Relaxed structures: CsRbFCl

One point defect at a time was put into CsRbFCl: F vacancy; Cl vacancy. The perfect cell has 32 atoms. Its lattice was held, and the atoms relaxed.

A neutral F vacancy in CsRbFCl (P4mm), 32-atom cell, relaxed in PBE (Quantum ESPRESSO):
{"group": "I4mm", "cell": {"a": 12.616, "c": 14.323}, "sites": [["Cl", "8d", 0, 0.249, 0.2526], ["Cl", "8d", 0, 0.2506, 0.7476], ["Cs", "8d", 0, 0.2531, 0.5048], ["Cs", "8d", 0, 0.2658, 0.0086], ["F", "2a", 0, 0, 0.5024], ["F", "4b", 0, 0.5, 0.4754], ["F", "8c", 0.2458, 0.2458, 0.4785], ["Rb", "2a", 0, 0, 0.2998], ["Rb", "2a", 0, 0, 0.7058], ["Rb", "4b", 0, 0.5, 0.2846], ["Rb", "8c", 0.2486, 0.2486, 0.7901]]}

A neutral Cl vacancy in CsRbFCl (P4mm), 32-atom cell, spin-polarized, relaxed in PBE (Quantum ESPRESSO):
{"group": "I4mm", "cell": {"a": 12.616, "c": 14.323}, "sites": [["Cl", "2a", 0, 0, 0.2509], ["Cl", "4b", 0, 0.5, 0.2494], ["Cl", "8c", 0.2497, 0.2497, 0.7478], ["Cs", "2a", 0, 0, 0.0104], ["Cs", "2a", 0, 0, 0.5037], ["Cs", "4b", 0, 0.5, 0.0054], ["Cs", "8c", 0.2496, 0.2496, 0.5048], ["F", "8d", 0, 0.2489, 0.9748], ["F", "8d", 0, 0.2498, 0.4755], ["Rb", "8d", 0, 0.2467, 0.787], ["Rb", "8d", 0, 0.2506, 0.2876]]}
